Relaxed surfaces of ZnNiP2S6 (Cc)

Miller indices refer to the conventional cell with roughly a = 10.2 Å, b = 5.9 Å, c = 12.8 Å, beta = 90.0°. A slab's termination, or an adsorbate's site, needn't be the most stable one. Unless it was free, the lattice is the bulk crystal's, which may come from another functional.

A (001) slab (2 Ni, 4 P, 12 S and 2 Zn atoms), relaxed in r2SCAN+rVV10 with the first 8 atoms held:
20
Lattice="5.8763 0 0 2.9382 5.0888 0 0 0 23.5188" pbc="T T F"
P 3.925 1.702 9.644
S 4.956 0.013 10.117
S 1.945 1.649 10.117
S 4.865 3.439 10.124
S 2.992 0.016 13.395
S 5.852 1.646 13.401
S 2.895 3.439 13.397
P 1.955 1.7 13.871
S 2.886 0.022 6.987
S 5.896 1.65 6.99
S 2.981 3.441 6.99
P 3.921 1.704 7.468
Ni 0.983 0.005 8.555
Zn 6.855 3.404 8.552
Ni 4.893 0.003 14.965
Zn 4.895 3.397 14.964
P 1.956 1.698 16.046
S 0.922 0.015 16.526
S 3.93 1.644 16.527
S 6.892 3.435 16.529
